Relaxed structures from a DFT study of a Si dangling bond (backed by three Si) near the interface of Al2O3 on Si(001)

They can include metastable forms and reference structures, such as a clean host or a free molecule. Learned potentials proposed many of the starting structures, and made any amorphous part.

A reaction's end (Al54FH3O93Si104), relaxed in HSE06:
255
Lattice="10.8885 0 0 0 10.8885 0 0.0498 0.3116 31.9149" pbc="T T T"
O 1.42 4.227 0.09
O 4.015 7.092 0.133
Si 0.215 5.288 0.546
Si 5.093 5.925 0.538
Si 5.996 10.424 0.51
Si 8.363 2.581 0.555
Si 10.688 0.46 0.685
Si 2.54 3.181 0.725
Si 3.022 8.249 0.735
Si 7.726 8.766 0.669
Si 6.86 1.337 1.846
Si 1.367 6.955 1.823
Si 9.544 4.167 1.893
Si 6.787 6.976 1.856
Si 9.489 9.708 1.893
Si 1.414 1.551 1.989
Si 4.099 4.339 1.987
Si 4.298 9.678 2.009
Si 2.834 0.156 3.247
Si 5.51 2.84 3.156
Si 8.189 5.595 3.175
Si 0.025 8.32 3.181
Si 10.88 2.863 3.339
Si 2.702 5.659 3.317
Si 8.2 0.143 3.354
Si 5.531 8.273 3.384
Si 4.151 1.542 4.603
Si 6.847 4.218 4.552
Si 9.549 6.963 4.567
Si 1.411 9.674 4.559
Si 9.555 1.505 4.694
Si 1.376 4.252 4.65
Si 4.097 6.961 4.68
Si 6.875 9.648 4.71
Si 0.067 0.13 5.965
Si 5.487 0.165 5.991
Si 2.767 2.88 5.968
Si 8.186 2.896 5.986
Si 0.017 5.621 5.975
Si 5.486 5.564 5.951
Si 2.743 8.34 5.986
Si 8.241 8.29 6.016
Si 1.411 1.503 7.328
Si 4.13 4.231 7.325
Si 9.558 4.251 7.34
Si 6.844 6.926 7.333
Si 1.395 6.971 7.343
Si 4.111 9.689 7.342
Si 9.606 9.672 7.341
Si 6.847 1.524 7.357
Si 2.755 0.147 8.703
Si 8.239 0.151 8.686
Si 0.035 2.866 8.679
Si 5.477 2.89 8.696
Si 2.779 5.598 8.678
Si 8.208 5.596 8.709
Si 0.056 8.332 8.71
Si 5.485 8.311 8.68
Si 4.122 1.514 10.029
Si 1.407 4.233 10.02
Si 9.568 6.986 10.044
Si 6.872 9.67 10.029
Si 9.577 1.51 10.081
Si 6.85 4.234 10.062
Si 4.139 6.946 10.061
Si 1.399 9.683 10.088
Si 5.527 0.181 11.348
Si 2.751 2.855 11.376
Si 8.181 2.861 11.427
Si 0.049 5.615 11.354
Si 5.542 5.62 11.434
Si 2.767 8.301 11.41
Si 8.215 8.324 11.429
Si 0.036 0.145 11.47
Si 4.17 4.181 12.682
Si 9.544 4.296 12.692
Si 4.196 9.689 12.659
Si 1.415 1.526 12.801
Si 6.833 1.488 12.818
Si 1.385 6.935 12.761
Si 6.911 6.97 12.849
Si 9.526 9.684 12.84
Si 10.853 2.955 14.041
Si 2.83 5.53 13.985
Si 2.883 11.006 14.045
Si 10.879 8.266 14.146
Si 5.538 8.428 14.095
Si 5.467 2.873 14.152
Si 8.287 5.576 14.22
Si 8.146 0.147 14.252
Si 4.165 6.966 15.245
Si 1.445 4.218 15.339
Si 1.467 9.653 15.319
Si 4.129 1.486 15.547
Si 9.479 1.673 15.484
Si 6.842 4.204 15.529
Si 9.605 6.945 15.683
Si 6.774 9.692 15.71
Si 0.5 0.642 16.249
Si 2.178 2.316 16.513
Si 5.705 5.913 16.643
Si 2.69 8.122 16.601
Si 0.524 5.806 16.761
Si 7.955 2.737 17.048
Si 7.983 8.114 17.023
Si 5.611 0.444 17.091
O 1.571 7.026 17.135
O 6.855 6.928 17.279
O 6.985 1.385 17.506
H 4.928 5.359 17.766
O 3.614 8.692 17.774
F 0.229 0.356 17.867
O 2.091 2.31 18.17
O 0.456 5.032 18.202
O 8.535 8.771 18.383
O 8.286 3.36 18.472
O 5.199 0.391 18.718
Al 1.566 0.779 19.282
Al 1.064 3.59 19.259
Al 7.03 0.892 19.42
O 1.7 9.937 19.39
Al 3.661 8.336 19.465
O 8.783 0.619 19.633
O 2.5 4.619 19.61
O 5.386 7.627 19.64
O 0.381 2.035 19.788
O 5.41 4.711 19.834
Al 1.16 6.015 19.76
O 7.905 5.625 19.864
Al 8.664 9.636 19.934
O 2.254 7.422 20.024
Al 6.241 6.175 20.051
O 10.696 7.186 20.105
Al 7.623 3.789 20.151
O 6.575 2.307 20.309
O 6.917 10.161 20.293
Al 4.423 0.247 20.401
Al 0.884 8.736 20.392
O 2.89 1.102 20.469
Al 3.907 4.423 20.592
O 0.269 4.659 20.57
Al 9.826 1.604 20.664
Al 9.118 6.63 20.707
O 4.28 9.444 20.701
O 10.214 9.639 20.783
Al 5.995 8.753 20.954
O 8.103 8.119 21.081
O 9.06 3.138 21.166
O 4.134 3.034 21.65
O 6.129 6.6 21.805
O 5.241 0.736 21.907
Al 2.793 1.914 22.04
O 3.414 5.491 22.02
O 10.57 0.917 22.091
Al 5.853 2.499 22.069
O 6.927 4.053 22.059
Al 10.439 4.439 22.145
O 1.373 9.168 22.144
O 9.085 5.689 22.233
O 1.522 3.123 22.399
Al 10.65 10.018 22.529
O 6.221 9.14 22.724
Al 4.668 6.46 22.756
O 7.368 1.67 22.908
Al 8.196 8.442 22.884
Al 6.671 10.933 22.91
Al 8.325 3.124 22.969
Al 2.178 4.648 22.991
O 0.723 5.609 23.05
Al 7.224 5.575 23.099
O 9.989 8.297 23.18
O 2.158 0.888 23.308
O 3.994 7.957 23.264
O 8.35 10.211 23.265
O 10.07 3.177 23.442
Al 2.433 8.74 23.429
Al 0.431 1.82 23.507
Al 10.904 6.989 23.948
O 5.297 2.729 23.978
O 5.489 5.566 23.997
O 7.654 7.149 23.961
O 7.959 4.352 24.308
Al 4.982 9.175 24.274
O 10.773 10.778 24.27
O 2.988 4.147 24.455
O 5.726 10.824 24.489
O 1.471 7.818 24.593
Al 4.757 4.201 24.713
O 3.198 9.75 24.714
Al 9.148 10.459 24.845
Al 2.123 0.423 25.064
Al 5.071 1.415 25.087
O 1.039 2.05 25.287
O 10.271 6.143 25.36
Al 8.879 5.062 25.591
Al 7.4 7.677 25.648
O 5.713 8.294 25.648
O 3.436 1.553 25.664
O 8.565 9.028 25.709
Al 2.337 3.124 25.847
O 8.545 0.58 26.192
Al 2.002 8.429 26.212
O 7.735 6.1 26.445
O 4.516 4.337 26.49
O 1.452 10.211 26.452
O 5.867 1.99 26.572
O 1.859 4.872 26.628
O 9.872 4.219 26.813
O 3.476 7.429 26.762
Al 0.28 5.741 26.925
Al 3.424 5.696 27.067
Al 7.353 1.355 27.184
O 0.802 7.512 27.194
Al 5.2 8.111 27.424
Al 8.233 9.75 27.361
O 2.777 2.86 27.712
Al 4.745 2.86 27.693
O 7.249 8.285 27.676
Al 0.421 10.855 27.754
Al 9.672 2.976 27.995
O 9.943 9.724 27.954
O 7.963 2.64 28.171
Al 7.622 6.587 28.169
O 7.06 10.879 28.231
O 10.625 1.521 28.33
O 5.662 6.536 28.261
O 4.697 9.419 28.393
O 9.433 6.896 28.549
Al 10.642 8.135 28.487
O 0.504 5.231 28.688
O 4.446 1.35 28.802
Al 1.91 4.2 28.774
O 3.335 5.265 28.838
O 1.805 10.952 28.948
Al 2.718 1.546 28.954
O 5.619 3.774 28.966
Al 5.464 10.744 29.137
O 7.967 5.222 29.289
Al 5.014 5.395 29.42
Al 7.304 3.632 29.534
Al 9.815 5.411 29.625
O 9.896 3.508 29.681
O 1.653 2.722 29.85
O 0.559 8.611 29.882
Al 10.872 2.089 30.167
Al 1.401 9.957 30.389
O 5.711 10.9 30.856
O 0.407 0.459 31.043
O 5.517 5.573 31.039
O 7.537 3.169 31.163
O 10.287 6.002 31.181
H 8.198 8.697 31.204
O 2.598 9.612 31.529
H 3.377 2.852 31.552
O 9.785 2 31.896
